Relaxed structures from a DFT study of Cu on C's site in C (Fd-3m)

They can include metastable forms and reference structures, such as a clean host or a free molecule. Learned potentials proposed many of the starting structures, and made any amorphous part.

A periodic cell (C215Cu, charge +1, net moment 2 μB), relaxed in HSE06:
216
Lattice="0 0 10.6793 0 -10.6793 0 10.6793 0 0" pbc="T T T"
C 4.117 -6.787 0.332
C 2.081 -4.751 0.257
C 0.441 -10.239 0.443
C 4.006 -10.238 0.443
C 7.567 -10.236 0.443
C 2.221 -8.468 0.448
C 5.802 -8.471 0.438
C 9.341 -8.458 0.443
C 0.436 -6.675 0.444
C 7.568 -6.675 0.443
C 5.798 -4.891 0.448
C 9.342 -4.894 0.44
C 0.423 -3.092 0.431
C 4.005 -3.106 0.444
C 7.569 -3.111 0.443
C 2.224 -1.332 0.44
C 5.789 -1.332 0.443
C 9.34 -1.33 0.441
C 3.114 -9.352 1.335
C 6.681 -9.35 1.336
C 10.22 -9.361 1.334
C 1.301 -7.605 1.344
C 4.904 -7.573 1.34
C 8.454 -7.567 1.334
C 6.682 -5.784 1.335
C 10.231 -5.788 1.331
C 1.317 -3.986 1.32
C 4.935 -3.971 1.344
C 8.457 -4.003 1.333
C 3.118 -2.221 1.331
C 6.691 -2.21 1.334
C 10.226 -2.216 1.331
C 1.334 -0.447 1.333
C 4.898 -0.445 1.334
C 8.454 -0.444 1.334
Cu 3.063 -5.733 1.386
C 2.223 -10.242 2.226
C 5.787 -10.236 2.225
C 9.338 -10.242 2.224
C 0.413 -8.49 2.229
C 4.001 -8.468 2.228
C 7.567 -8.457 2.225
C 5.798 -6.67 2.228
C 9.342 -6.678 2.225
C 0.441 -4.902 2.217
C 7.572 -4.893 2.226
C 2.232 -3.111 2.217
C 5.821 -3.083 2.229
C 9.346 -3.114 2.222
C 0.444 -1.336 2.222
C 4.008 -1.332 2.225
C 7.573 -1.329 2.224
C 2.081 -6.862 2.368
C 4.192 -4.751 2.368
C 1.328 -9.361 3.12
C 4.897 -9.349 3.116
C 8.453 -9.348 3.116
C 3.105 -7.605 3.148
C 6.679 -7.566 3.116
C 10.223 -7.575 3.118
C 1.317 -5.798 3.132
C 4.935 -5.775 3.148
C 8.457 -5.786 3.115
C 3.129 -3.986 3.132
C 6.692 -3.998 3.12
C 10.236 -4.007 3.112
C 1.337 -2.227 3.112
C 4.905 -2.214 3.118
C 8.459 -2.223 3.115
C 3.116 -0.447 3.115
C 6.679 -0.443 3.116
C 10.233 -0.45 3.115
C 0.441 -10.244 4.008
C 4.006 -10.239 4.008
C 7.565 -10.235 4.006
C 2.22 -8.49 4.036
C 5.785 -8.455 4.005
C 9.339 -8.461 4.008
C 0.423 -6.687 4.026
C 4.005 -6.675 4.013
C 7.569 -6.676 4.008
C 2.232 -4.902 4.008
C 5.821 -4.89 4.036
C 9.346 -4.896 4.005
C 0.449 -3.118 4
C 4.017 -3.092 4.026
C 7.574 -3.111 4.008
C 2.227 -1.336 4.005
C 5.791 -1.329 4.008
C 9.347 -1.337 4.004
C 3.115 -9.361 4.909
C 6.675 -9.345 4.895
C 10.233 -9.349 4.896
C 1.331 -7.575 4.905
C 4.897 -7.566 4.897
C 8.454 -7.568 4.897
C 3.118 -5.788 4.898
C 6.691 -5.785 4.909
C 10.226 -5.787 4.902
C 1.337 -4.007 4.892
C 4.905 -4.001 4.905
C 8.459 -4.004 4.895
C 3.118 -2.216 4.902
C 6.679 -2.223 4.896
C 10.236 -2.227 4.892
C 1.334 -0.45 4.895
C 4.898 -0.444 4.897
C 8.456 -0.446 4.894
C 2.225 -10.242 5.79
C 5.786 -10.234 5.785
C 9.344 -10.237 5.785
C 0.441 -8.461 5.789
C 4.006 -8.458 5.787
C 7.564 -8.456 5.785
C 2.224 -6.678 5.786
C 5.789 -6.675 5.787
C 9.34 -6.677 5.788
C 0.444 -4.896 5.782
C 4.008 -4.894 5.786
C 7.573 -4.894 5.79
C 2.227 -3.114 5.782
C 5.791 -3.111 5.789
C 9.347 -3.115 5.782
C 0.445 -1.337 5.782
C 4.008 -1.33 5.788
C 7.567 -1.334 5.785
C 1.333 -9.348 6.675
C 4.896 -9.346 6.674
C 8.454 -9.346 6.674
C 3.115 -7.567 6.674
C 6.676 -7.566 6.674
C 10.232 -7.568 6.675
C 1.334 -5.786 6.671
C 4.898 -5.785 6.674
C 8.454 -5.785 6.674
C 3.116 -4.003 6.671
C 6.679 -4.003 6.675
C 10.233 -4.004 6.669
C 1.334 -2.223 6.669
C 4.898 -2.222 6.675
C 8.456 -2.224 6.673
C 3.115 -0.444 6.674
C 6.676 -0.445 6.674
C 10.234 -0.446 6.673
C 0.443 -10.235 7.563
C 4.006 -10.236 7.561
C 7.565 -10.235 7.563
C 2.224 -8.457 7.562
C 5.788 -8.457 7.561
C 9.344 -8.456 7.564
C 0.441 -6.676 7.559
C 4.006 -6.675 7.56
C 7.567 -6.676 7.561
C 2.223 -4.893 7.556
C 5.787 -4.893 7.562
C 9.338 -4.894 7.555
C 0.441 -3.111 7.554
C 4.006 -3.111 7.559
C 7.565 -3.113 7.563
C 2.225 -1.329 7.555
C 5.786 -1.334 7.564
C 9.344 -1.334 7.561
C 3.113 -9.35 8.448
C 1.333 -7.566 8.449
C 4.897 -7.566 8.448
C 3.114 -5.784 8.446
C 6.681 -5.782 8.448
C 10.22 -5.785 8.437
C 1.328 -3.998 8.437
C 4.897 -4.002 8.449
C 8.453 -4.003 8.449
C 3.115 -2.21 8.437
C 10.233 -2.223 8.449
C 1.333 -0.443 8.449
C 6.675 -9.345 8.453
C 10.233 -9.345 8.453
C 8.454 -7.566 8.452
C 6.675 -2.224 8.453
C 4.896 -0.444 8.452
C 8.454 -0.445 8.452
C 2.224 -10.236 9.341
C 5.788 -10.237 9.341
C 9.344 -10.234 9.342
C 0.444 -8.455 9.343
C 4.011 -8.471 9.327
C 7.567 -8.457 9.341
C 2.221 -6.67 9.33
C 5.802 -6.681 9.326
C 9.341 -6.675 9.339
C 0.413 -4.89 9.307
C 4.001 -4.891 9.33
C 7.567 -4.893 9.341
C 2.22 -3.083 9.307
C 5.785 -3.114 9.343
C 9.339 -3.111 9.337
C 0.441 -1.329 9.337
C 4.006 -1.332 9.34
C 7.564 -1.334 9.342
C 1.333 -9.349 10.232
C 4.897 -9.35 10.232
C 8.454 -9.346 10.232
C 3.109 -7.573 10.225
C 6.68 -7.566 10.232
C 10.232 -7.566 10.232
C 1.301 -5.775 10.193
C 4.904 -5.779 10.225
C 8.454 -5.785 10.231
C 3.105 -3.971 10.193
C 6.679 -4.002 10.232
C 10.223 -4.001 10.223
C 1.331 -2.214 10.223
C 4.897 -2.222 10.232
C 8.454 -2.222 10.23
C 3.115 -0.445 10.231
C 6.676 -0.444 10.232
C 10.232 -0.444 10.23

A periodic cell (C215Cu, charge -1, net moment 2 μB), relaxed in HSE06:
216
Lattice="0 0 10.6793 0 -10.6793 0 10.6793 0 0" pbc="T T T"
C 4.123 -6.801 0.326
C 2.049 -4.781 0.267
C 0.443 -10.237 0.443
C 4.005 -10.237 0.444
C 7.568 -10.24 0.445
C 2.226 -8.456 0.445
C 5.807 -8.477 0.447
C 9.341 -8.458 0.442
C 0.436 -6.672 0.436
C 7.567 -6.676 0.444
C 9.34 -4.894 0.44
C 0.415 -3.089 0.441
C 7.566 -3.112 0.445
C 2.224 -1.336 0.442
C 5.786 -1.336 0.446
C 9.337 -1.328 0.443
C 5.79 -4.897 0.451
C 3.998 -3.124 0.451
C 6.686 -9.356 1.333
C 10.224 -9.356 1.334
C 3.115 -9.346 1.334
C 1.313 -7.584 1.344
C 4.918 -7.584 1.324
C 8.455 -7.567 1.334
C 6.679 -5.786 1.337
C 10.231 -5.786 1.33
Cu 3.115 -5.696 1.334
C 1.301 -3.986 1.303
C 8.455 -4.004 1.334
C 3.115 -2.23 1.334
C 6.69 -2.211 1.339
C 10.22 -2.211 1.329
C 1.335 -0.447 1.333
C 4.895 -0.447 1.335
C 8.455 -0.443 1.334
C 4.929 -3.986 1.365
C 2.225 -10.237 2.224
C 5.787 -10.237 2.225
C 9.341 -10.24 2.223
C 0.423 -8.477 2.22
C 4.004 -8.456 2.223
C 7.568 -8.458 2.225
C 5.795 -6.672 2.231
C 9.343 -6.677 2.224
C 0.44 -4.897 2.216
C 7.57 -4.894 2.227
C 2.232 -3.124 2.217
C 5.816 -3.089 2.226
C 9.343 -3.112 2.223
C 0.445 -1.336 2.222
C 4.007 -1.336 2.225
C 7.572 -1.328 2.224
C 2.107 -6.801 2.342
C 4.182 -4.781 2.4
C 1.333 -9.352 3.116
C 4.895 -9.345 3.114
C 8.456 -9.347 3.115
C 3.105 -7.584 3.136
C 6.68 -7.565 3.115
C 10.228 -7.569 3.116
C 1.316 -5.798 3.133
C 8.457 -5.786 3.115
C 3.146 -3.986 3.148
C 6.691 -4.001 3.125
C 10.235 -4.007 3.111
C 1.34 -2.231 3.109
C 4.902 -2.217 3.121
C 8.458 -2.222 3.115
C 3.116 -0.447 3.114
C 6.678 -0.443 3.116
C 10.235 -0.447 3.114
C 4.95 -5.765 3.169
C 0.445 -10.239 4.004
C 4.006 -10.237 4.006
C 7.566 -10.234 4.005
C 2.229 -8.477 4.026
C 5.786 -8.454 4.005
C 9.343 -8.458 4.005
C 0.425 -6.675 4.024
C 4.013 -6.672 4.013
C 7.571 -6.676 4.01
C 2.233 -4.897 4.009
C 5.829 -4.899 4.048
C 9.345 -4.895 4.005
C 0.449 -3.118 4
C 4.008 -3.089 4.034
C 7.573 -3.112 4.008
C 2.227 -1.336 4.004
C 5.789 -1.331 4.007
C 9.347 -1.335 4.003
C 3.115 -9.356 4.904
C 6.676 -9.345 4.894
C 10.235 -9.347 4.893
C 1.333 -7.569 4.9
C 4.897 -7.565 4.898
C 8.456 -7.567 4.896
C 3.119 -5.786 4.898
C 6.699 -5.783 4.918
C 10.225 -5.787 4.903
C 1.338 -4.007 4.893
C 4.906 -4.001 4.909
C 8.459 -4.003 4.897
C 3.12 -2.211 4.908
C 6.678 -2.223 4.897
C 10.237 -2.226 4.891
C 1.335 -0.447 4.893
C 4.897 -0.443 4.896
C 8.456 -0.445 4.894
C 2.226 -10.24 5.787
C 5.786 -10.234 5.784
C 9.345 -10.235 5.783
C 0.444 -8.458 5.785
C 4.007 -8.458 5.787
C 7.565 -8.456 5.784
C 2.225 -6.677 5.785
C 5.791 -6.676 5.79
C 9.341 -6.675 5.788
C 0.444 -4.895 5.783
C 4.008 -4.894 5.788
C 7.576 -4.896 5.794
C 2.226 -3.112 5.785
C 5.789 -3.112 5.791
C 9.346 -3.114 5.782
C 0.445 -1.335 5.781
C 4.006 -1.328 5.791
C 7.566 -1.334 5.785
C 1.334 -9.347 6.673
C 4.896 -9.347 6.674
C 8.455 -9.346 6.673
C 3.115 -7.567 6.673
C 6.677 -7.567 6.675
C 10.233 -7.567 6.672
C 1.333 -5.786 6.671
C 4.897 -5.786 6.676
C 8.455 -5.785 6.673
C 3.115 -4.004 6.673
C 6.678 -4.003 6.678
C 10.232 -4.003 6.669
C 1.333 -2.222 6.67
C 4.897 -2.222 6.677
C 8.455 -2.225 6.673
C 3.115 -0.443 6.673
C 6.675 -0.445 6.675
C 10.234 -0.445 6.672
C 0.444 -10.234 7.562
C 4.004 -10.24 7.56
C 7.565 -10.235 7.564
C 2.224 -8.458 7.56
C 5.787 -8.458 7.562
C 9.344 -8.456 7.563
C 0.439 -6.676 7.557
C 4.005 -6.677 7.562
C 7.569 -6.675 7.559
C 2.222 -4.894 7.559
C 5.787 -4.895 7.564
C 9.334 -4.896 7.553
C 0.441 -3.112 7.555
C 4.004 -3.112 7.562
C 7.563 -3.114 7.565
C 2.225 -1.328 7.556
C 5.785 -1.335 7.566
C 9.344 -1.334 7.562
C 3.116 -9.356 8.442
C 1.334 -7.565 8.449
C 4.898 -7.569 8.446
C 3.112 -5.786 8.449
C 6.684 -5.787 8.444
C 10.211 -5.783 8.429
C 1.324 -4.001 8.437
C 3.11 -2.211 8.439
C 6.675 -9.347 8.453
C 10.234 -9.345 8.453
C 8.454 -7.567 8.451
C 4.892 -4.007 8.454
C 8.451 -4.003 8.45
C 6.673 -2.226 8.456
C 10.232 -2.223 8.45
C 1.333 -0.443 8.45
C 4.895 -0.447 8.454
C 8.454 -0.445 8.453
C 2.224 -10.237 9.341
C 5.786 -10.239 9.343
C 9.344 -10.234 9.342
C 0.444 -8.454 9.342
C 4.002 -8.477 9.321
C 7.567 -8.458 9.341
C 2.218 -6.672 9.333
C 5.805 -6.675 9.323
C 9.339 -6.676 9.337
C 0.401 -4.899 9.299
C 3.998 -4.897 9.338
C 7.565 -4.895 9.342
C 2.223 -3.089 9.313
C 5.782 -3.118 9.347
C 9.337 -3.112 9.339
C 0.441 -1.331 9.339
C 4.003 -1.336 9.342
C 7.562 -1.335 9.343
C 4.898 -9.352 10.231
C 1.335 -9.345 10.233
C 8.454 -9.347 10.232
C 3.125 -7.584 10.211
C 6.682 -7.569 10.231
C 10.23 -7.565 10.231
C 1.28 -5.765 10.178
C 4.914 -5.798 10.214
C 8.453 -5.786 10.231
C 3.084 -3.986 10.199
C 6.674 -4.007 10.236
C 10.219 -4.001 10.222
C 1.328 -2.217 10.226
C 4.891 -2.231 10.238
C 8.451 -2.222 10.231
C 3.114 -0.447 10.233
C 6.674 -0.447 10.233
C 10.232 -0.443 10.231

A periodic cell (C215Cu, charge -2, net moment 1 μB), relaxed in HSE06:
216
Lattice="0 0 10.6793 0 -10.6793 0 10.6793 0 0" pbc="T T T"
C 4.111 -6.781 0.337
C 2.087 -4.757 0.268
C 0.44 -10.238 0.444
C 4.004 -10.235 0.444
C 7.567 -10.238 0.445
C 2.221 -8.458 0.449
C 5.803 -8.473 0.449
C 9.341 -8.458 0.444
C 0.445 -6.674 0.445
C 7.565 -6.675 0.444
C 5.787 -4.892 0.449
C 9.343 -4.894 0.441
C 0.419 -3.09 0.443
C 4.004 -3.115 0.445
C 7.568 -3.111 0.444
C 2.224 -1.334 0.441
C 5.788 -1.332 0.444
C 9.337 -1.328 0.444
C 6.684 -9.354 1.333
C 10.215 -9.365 1.337
C 3.113 -9.346 1.335
C 4.909 -7.58 1.322
C 8.454 -7.566 1.334
C 6.675 -5.783 1.335
C 10.236 -5.787 1.331
C 1.315 -3.986 1.299
C 8.456 -4.004 1.333
C 3.117 -2.227 1.331
C 6.694 -2.206 1.337
C 10.221 -2.212 1.328
C 1.334 -0.447 1.333
C 4.895 -0.445 1.334
C 8.453 -0.444 1.334
C 1.302 -7.604 1.362
Cu 3.076 -5.747 1.372
C 4.933 -3.972 1.362
C 2.223 -10.239 2.225
C 5.786 -10.236 2.225
C 9.336 -10.244 2.223
C 0.41 -8.491 2.219
C 3.999 -8.458 2.227
C 7.565 -8.457 2.225
C 5.787 -6.669 2.227
C 9.343 -6.677 2.224
C 0.45 -4.903 2.216
C 7.568 -4.893 2.225
C 2.233 -3.12 2.216
C 5.821 -3.081 2.219
C 9.345 -3.114 2.222
C 0.443 -1.336 2.222
C 4.007 -1.334 2.224
C 7.573 -1.327 2.223
C 2.087 -6.85 2.361
C 4.18 -4.757 2.361
C 1.328 -9.359 3.12
C 4.892 -9.345 3.113
C 8.452 -9.348 3.115
C 3.086 -7.604 3.146
C 6.675 -7.563 3.113
C 10.224 -7.573 3.118
C 1.315 -5.82 3.133
C 4.933 -5.757 3.146
C 8.456 -5.786 3.114
C 3.149 -3.986 3.133
C 6.689 -3.999 3.12
C 10.239 -4.011 3.108
C 1.34 -2.231 3.108
C 4.903 -2.215 3.118
C 8.459 -2.224 3.114
C 3.115 -0.447 3.114
C 6.677 -0.443 3.115
C 10.233 -0.45 3.114
C 0.442 -10.242 4.006
C 4.005 -10.238 4.008
C 7.563 -10.234 4.005
C 2.229 -8.491 4.038
C 5.783 -8.453 4.003
C 9.339 -8.459 4.006
C 0.419 -6.676 4.029
C 4.004 -6.674 4.004
C 7.568 -6.675 4.008
C 2.233 -4.903 3.998
C 5.821 -4.9 4.038
C 9.345 -4.897 4.005
C 0.45 -3.12 3.998
C 4.005 -3.09 4.029
C 7.572 -3.113 4.006
C 2.226 -1.336 4.005
C 5.788 -1.331 4.006
C 9.346 -1.338 4.003
C 3.111 -9.365 4.913
C 6.673 -9.344 4.894
C 10.233 -9.348 4.895
C 1.331 -7.573 4.904
C 4.892 -7.563 4.894
C 8.453 -7.567 4.896
C 3.117 -5.787 4.892
C 6.694 -5.781 4.913
C 10.221 -5.791 4.907
C 1.34 -4.011 4.888
C 4.903 -4.001 4.904
C 8.459 -4.004 4.895
C 3.12 -2.212 4.907
C 6.677 -2.224 4.895
C 10.237 -2.228 4.891
C 1.334 -0.45 4.895
C 4.897 -0.444 4.896
C 8.455 -0.446 4.894
C 2.225 -10.244 5.792
C 5.785 -10.233 5.784
C 9.344 -10.236 5.784
C 0.442 -8.459 5.788
C 4.004 -8.458 5.787
C 7.563 -8.455 5.784
C 2.224 -6.677 5.784
C 5.788 -6.675 5.787
C 9.337 -6.675 5.79
C 0.443 -4.897 5.782
C 4.007 -4.894 5.784
C 7.573 -4.896 5.792
C 2.226 -3.114 5.782
C 5.788 -3.112 5.788
C 9.346 -3.115 5.781
C 0.445 -1.338 5.781
C 4.005 -1.328 5.79
C 7.565 -1.335 5.784
C 1.333 -9.348 6.676
C 4.895 -9.345 6.674
C 8.453 -9.345 6.674
C 3.114 -7.566 6.674
C 6.675 -7.566 6.674
C 10.231 -7.567 6.675
C 1.334 -5.786 6.671
C 4.895 -5.785 6.674
C 8.453 -5.785 6.675
C 3.115 -4.004 6.671
C 6.677 -4.003 6.676
C 10.233 -4.004 6.669
C 1.334 -2.224 6.669
C 4.897 -2.222 6.675
C 8.455 -2.225 6.673
C 3.114 -0.444 6.675
C 6.675 -0.445 6.674
C 10.234 -0.446 6.673
C 0.443 -10.234 7.564
C 4.003 -10.238 7.56
C 7.564 -10.234 7.564
C 2.223 -8.457 7.562
C 5.785 -8.455 7.562
C 9.343 -8.455 7.565
C 0.44 -6.675 7.56
C 4.004 -6.675 7.563
C 7.567 -6.674 7.56
C 2.223 -4.893 7.559
C 5.786 -4.893 7.562
C 9.336 -4.896 7.554
C 0.442 -3.113 7.556
C 4.005 -3.111 7.56
C 7.563 -3.114 7.564
C 2.225 -1.327 7.554
C 5.785 -1.334 7.565
C 9.344 -1.335 7.562
C 3.115 -9.354 8.444
C 4.896 -7.566 8.448
C 6.684 -5.786 8.444
C 10.215 -5.781 8.433
C 1.328 -3.999 8.439
C 3.111 -2.206 8.433
C 6.674 -9.344 8.454
C 10.234 -9.344 8.454
C 1.335 -7.563 8.453
C 8.453 -7.566 8.453
C 3.113 -5.783 8.452
C 4.892 -4.005 8.453
C 8.452 -4.003 8.45
C 6.673 -2.225 8.454
C 10.233 -2.224 8.45
C 1.333 -0.443 8.45
C 4.895 -0.444 8.453
C 8.453 -0.445 8.453
C 2.223 -10.236 9.341
C 5.785 -10.236 9.343
C 9.343 -10.233 9.343
C 0.445 -8.453 9.345
C 3.999 -8.473 9.325
C 7.565 -8.455 9.343
C 2.221 -6.669 9.34
C 5.803 -6.669 9.325
C 9.341 -6.675 9.34
C 0.41 -4.9 9.307
C 3.999 -4.892 9.34
C 7.565 -4.893 9.341
C 2.229 -3.081 9.307
C 5.782 -3.115 9.345
C 9.339 -3.112 9.339
C 0.442 -1.331 9.339
C 4.004 -1.332 9.34
C 7.563 -1.334 9.343
C 1.335 -9.345 10.235
C 4.896 -9.35 10.232
C 8.453 -9.345 10.232
C 3.126 -7.58 10.218
C 6.679 -7.566 10.232
C 10.234 -7.563 10.235
C 1.302 -5.757 10.194
C 4.909 -5.797 10.218
C 8.454 -5.785 10.232
C 3.086 -3.972 10.194
C 6.675 -4.005 10.235
C 10.224 -4.001 10.225
C 1.331 -2.215 10.225
C 4.892 -2.225 10.235
C 8.453 -2.222 10.231
C 3.114 -0.445 10.232
C 6.675 -0.444 10.232
C 10.231 -0.444 10.231
